Relaxed structures from a DFT study of MeCpH adsorbed on Si-terminated PtSi(011) (axes b < a < c)

They can include metastable forms and reference structures, such as a clean host or a free molecule. Learned potentials proposed many of the starting structures, and made any amorphous part.

A slab (C6H8Pt48Si48), relaxed in rev-vdW-DF2 with the first 48 atoms held:
110
Lattice="13.2958 0 0 -5.9615 11.8844 0 0 0 25" pbc="T T F"
Si 6.135 1.099 6
Si 12.101 1.52 6
Si 1.321 4.07 6
Si 7.286 4.491 6
Si -3.494 7.041 6
Si 2.472 7.462 6
Si 4.988 10.012 6
Si -2.342 10.433 6
Pt 3.877 0.831 6.859
Pt 8.06 2.352 6.859
Pt -0.938 3.802 6.859
Pt 3.245 5.323 6.859
Pt 7.544 6.773 6.859
Pt -1.569 8.294 6.859
Pt 2.729 9.744 6.859
Pt 6.912 11.265 6.859
Pt 10.164 0.376 7.21
Pt 1.167 1.826 7.21
Pt 5.35 3.347 7.21
Pt 9.648 4.797 7.21
Pt 0.535 6.318 7.21
Pt 4.834 7.768 7.21
Pt -4.279 9.289 7.21
Pt 0.019 10.739 7.21
Si 7.906 0.108 8.069
Si 10.422 2.658 8.069
Si 3.091 3.079 8.069
Si 5.607 5.629 8.069
Si -1.723 6.051 8.069
Si 0.793 8.601 8.069
Si 6.758 9.022 8.069
Si -4.021 11.572 8.069
Si 4.608 0.151 9.099
Si 7.124 2.701 9.099
Si -0.206 3.122 9.099
Si 2.31 5.672 9.099
Si 8.275 6.093 9.099
Si -2.505 8.643 9.099
Si 3.461 9.065 9.099
Si 5.977 11.615 9.099
Pt 0.567 0.984 9.958
Pt 4.866 2.433 9.958
Pt 9.049 3.955 9.958
Pt 0.051 5.405 9.958
Pt 4.234 6.926 9.958
Pt 8.533 8.376 9.958
Pt -0.58 9.897 9.958
Pt 3.719 11.347 9.958
Pt 11.166 1.95 10.244
Pt 6.952 0.473 10.266
Pt 2.144 3.443 10.254
Pt 6.359 4.938 10.261
Pt -2.687 6.429 10.254
Pt 1.546 7.905 10.282
Pt 5.805 9.388 10.267
Pt -3.271 10.881 10.264
Si -1.945 4.266 11.031
Si 2.85 1.298 11.113
Si 8.929 1.64 11.123
Si 4.127 4.612 11.128
Si 6.505 7.243 11.123
Si -0.687 7.593 11.117
Si 1.697 10.215 11.128
Si 7.794 10.55 11.127
Si -0.438 1.194 12.274
Si 5.529 1.659 12.295
Si 8.016 4.202 12.29
Si 0.731 4.627 12.29
Si 3.216 7.17 12.299
Si 9.197 7.595 12.276
Si -1.573 10.155 12.281
Si 4.37 10.553 12.3
Pt 10.505 0.986 13.048
Pt 1.543 2.428 13.012
Pt 10.028 5.382 12.969
Pt 5.208 8.372 13.042
Pt -3.903 9.896 13.042
Pt 0.4 11.368 13.048
Pt -1.231 3.393 13.093
Pt 5.715 3.961 13.066
Pt 0.878 6.902 13.112
Pt 3.575 0.428 13.197
Pt 7.845 1.931 13.241
Pt 3.019 4.878 13.215
Pt 7.249 6.379 13.207
Pt -1.794 7.872 13.201
Pt 2.407 9.327 13.214
Pt 6.679 10.814 13.21
Si 9.808 3.192 14.119
Si -1.08 5.702 14.113
Si 1.294 0.173 14.164
Si 3.79 2.713 14.173
Si 4.961 6.129 14.174
Si 7.488 8.672 14.172
Si 0.128 9.108 14.17
Si 2.664 11.63 14.154
H 9.895 5.697 15.83
C 10.24 3.491 15.995
C -1.22 5.182 15.985
H 11.752 1.769 16.12
C 11.598 2.849 16.093
H 0.363 3.532 16.061
C -0.703 3.769 16.055
C 10.563 4.975 16.324
H 9.477 3.048 16.652
H 0.556 6.26 16.662
H -0.956 7.181 16.816
C -0.514 6.176 16.905
H 10.456 5.116 17.416
H -0.605 5.855 17.956

A slab (C6H8Pt48Si48), relaxed in rev-vdW-DF2 with the first 48 atoms held:
110
Lattice="13.2958 0 0 -5.9615 11.8844 0 0 0 25" pbc="T T F"
Si 6.135 1.099 6
Si 12.101 1.52 6
Si 1.321 4.07 6
Si 7.286 4.491 6
Si -3.494 7.041 6
Si 2.472 7.462 6
Si 4.988 10.012 6
Si -2.342 10.433 6
Pt 3.877 0.831 6.859
Pt 8.06 2.352 6.859
Pt -0.938 3.802 6.859
Pt 3.245 5.323 6.859
Pt 7.544 6.773 6.859
Pt -1.569 8.294 6.859
Pt 2.729 9.744 6.859
Pt 6.912 11.265 6.859
Pt 10.164 0.376 7.21
Pt 1.167 1.826 7.21
Pt 5.35 3.347 7.21
Pt 9.648 4.797 7.21
Pt 0.535 6.318 7.21
Pt 4.834 7.768 7.21
Pt -4.279 9.289 7.21
Pt 0.019 10.739 7.21
Si 7.906 0.108 8.069
Si 10.422 2.658 8.069
Si 3.091 3.079 8.069
Si 5.607 5.629 8.069
Si -1.723 6.051 8.069
Si 0.793 8.601 8.069
Si 6.758 9.022 8.069
Si -4.021 11.572 8.069
Si 4.608 0.151 9.099
Si 7.124 2.701 9.099
Si -0.206 3.122 9.099
Si 2.31 5.672 9.099
Si 8.275 6.093 9.099
Si -2.505 8.643 9.099
Si 3.461 9.065 9.099
Si 5.977 11.615 9.099
Pt 0.567 0.984 9.958
Pt 4.866 2.433 9.958
Pt 9.049 3.955 9.958
Pt 0.051 5.405 9.958
Pt 4.234 6.926 9.958
Pt 8.533 8.376 9.958
Pt -0.58 9.897 9.958
Pt 3.719 11.347 9.958
Pt 6.353 4.922 10.248
Pt 6.952 0.474 10.267
Pt 11.172 1.968 10.264
Pt 2.138 3.444 10.267
Pt -2.671 6.413 10.255
Pt 1.544 7.909 10.262
Pt 5.794 9.401 10.251
Pt -3.268 10.876 10.283
Si 6.534 7.24 11.029
Si 2.843 1.302 11.129
Si 8.941 1.637 11.126
Si -1.965 4.269 11.114
Si 4.117 4.61 11.125
Si -0.688 7.582 11.128
Si 1.69 10.214 11.123
Si 7.794 10.565 11.116
Si -0.427 1.24 12.282
Si 5.515 1.641 12.3
Si 8.042 4.165 12.274
Si 0.716 4.628 12.295
Si 3.204 7.17 12.291
Si 9.21 7.596 12.291
Si -1.6 10.139 12.299
Si 4.381 10.566 12.276
Pt 10.538 0.982 13.04
Pt 10.022 5.398 13.017
Pt 5.216 8.354 12.962
Pt 0.392 11.343 13.04
Pt 1.545 2.453 13.051
Pt 5.691 3.954 13.059
Pt 7.248 6.361 13.087
Pt 0.901 6.931 13.067
Pt -3.938 9.87 13.115
Pt 3.552 0.412 13.214
Pt 7.825 1.901 13.209
Pt -1.24 3.399 13.198
Pt 3.031 4.901 13.238
Pt -1.796 7.848 13.214
Pt 2.433 9.348 13.206
Pt 6.687 10.841 13.199
Si 5.003 6.166 14.124
Si 7.402 8.671 14.114
Si 1.273 0.19 14.173
Si 3.81 2.714 14.155
Si 9.774 3.142 14.166
Si -1.024 5.683 14.172
Si 0.147 9.099 14.172
Si 2.671 11.642 14.17
H 5.027 8.677 15.792
C 5.359 6.474 16.029
C 7.203 8.151 15.97
C 7.722 6.75 16.126
H 6.865 4.758 16.212
C 6.72 5.839 16.158
H 8.786 6.506 16.161
C 5.693 7.97 16.31
H 7.705 8.891 16.612
H 4.101 4.831 16.736
H 3.311 6.423 16.773
C 4.268 5.902 16.932
H 5.571 8.133 17.397
H 4.551 6.014 17.992

A slab (C6H8Pt48Si48), relaxed in rev-vdW-DF2 with the first 48 atoms held:
110
Lattice="13.2958 0 0 -5.9615 11.8844 0 0 0 25" pbc="T T F"
Si 6.135 1.099 6
Si 12.101 1.52 6
Si 1.321 4.07 6
Si 7.286 4.491 6
Si -3.494 7.041 6
Si 2.472 7.462 6
Si 4.988 10.012 6
Si -2.342 10.433 6
Pt 3.877 0.831 6.859
Pt 8.06 2.352 6.859
Pt -0.938 3.802 6.859
Pt 3.245 5.323 6.859
Pt 7.544 6.773 6.859
Pt -1.569 8.294 6.859
Pt 2.729 9.744 6.859
Pt 6.912 11.265 6.859
Pt 10.164 0.376 7.21
Pt 1.167 1.826 7.21
Pt 5.35 3.347 7.21
Pt 9.648 4.797 7.21
Pt 0.535 6.318 7.21
Pt 4.834 7.768 7.21
Pt -4.279 9.289 7.21
Pt 0.019 10.739 7.21
Si 7.906 0.108 8.069
Si 10.422 2.658 8.069
Si 3.091 3.079 8.069
Si 5.607 5.629 8.069
Si -1.723 6.051 8.069
Si 0.793 8.601 8.069
Si 6.758 9.022 8.069
Si -4.021 11.572 8.069
Si 4.608 0.151 9.099
Si 7.124 2.701 9.099
Si -0.206 3.122 9.099
Si 2.31 5.672 9.099
Si 8.275 6.093 9.099
Si -2.505 8.643 9.099
Si 3.461 9.065 9.099
Si 5.977 11.615 9.099
Pt 0.567 0.984 9.958
Pt 4.866 2.433 9.958
Pt 9.049 3.955 9.958
Pt 0.051 5.405 9.958
Pt 4.234 6.926 9.958
Pt 8.533 8.376 9.958
Pt -0.58 9.897 9.958
Pt 3.719 11.347 9.958
Pt -3.245 10.88 10.244
Pt 6.951 0.471 10.267
Pt 11.17 1.972 10.259
Pt 2.131 3.441 10.28
Pt 6.36 4.941 10.271
Pt -2.68 6.411 10.261
Pt 1.547 7.912 10.266
Pt 5.793 9.375 10.256
Si 7.792 10.567 11.025
Si 2.85 1.306 11.116
Si 8.938 1.642 11.117
Si -1.972 4.271 11.129
Si 4.128 4.609 11.129
Si 6.512 7.235 11.128
Si -0.685 7.576 11.119
Si 1.691 10.212 11.123
Si -0.443 1.238 12.287
Si 5.528 1.655 12.289
Si 8.049 4.201 12.295
Si 0.722 4.597 12.3
Si 3.233 7.149 12.297
Si 9.197 7.566 12.304
Si -1.586 10.137 12.279
Si 4.351 10.542 12.272
Pt -3.94 9.893 12.941
Pt 10.53 0.971 13.034
Pt 0.907 6.917 13.04
Pt 0.384 11.343 13.042
Pt 1.521 2.389 13.12
Pt 5.735 3.963 13.055
Pt 10.023 5.397 13.066
Pt 5.206 8.352 13.08
Pt 6.666 10.815 13.078
Pt 3.573 0.437 13.197
Pt 7.83 1.896 13.197
Pt -1.243 3.397 13.214
Pt 3.014 4.845 13.213
Pt 7.248 6.396 13.243
Pt -1.796 7.843 13.197
Pt 2.424 9.332 13.204
Si 1.297 0.083 14.13
Si 7.476 8.733 14.134
Si 3.827 2.702 14.17
Si 9.772 3.119 14.17
Si -0.992 5.694 14.169
Si 4.951 6.105 14.16
Si 0.142 9.084 14.166
Si 2.654 11.626 14.168
H 6.294 10.842 15.745
C 7.726 9.13 16.047
C -4.877 11.516 16.021
C -4.099 9.302 16.285
C -3.722 10.599 16.3
C 7.21 10.583 16.301
H -3.418 8.454 16.393
H -2.694 10.948 16.411
H 1.077 0.557 16.617
H 5.962 8.012 16.685
H 7.473 7.078 16.756
C 7.038 8.076 16.913
H 6.966 10.652 17.378
H 7.144 8.336 17.98
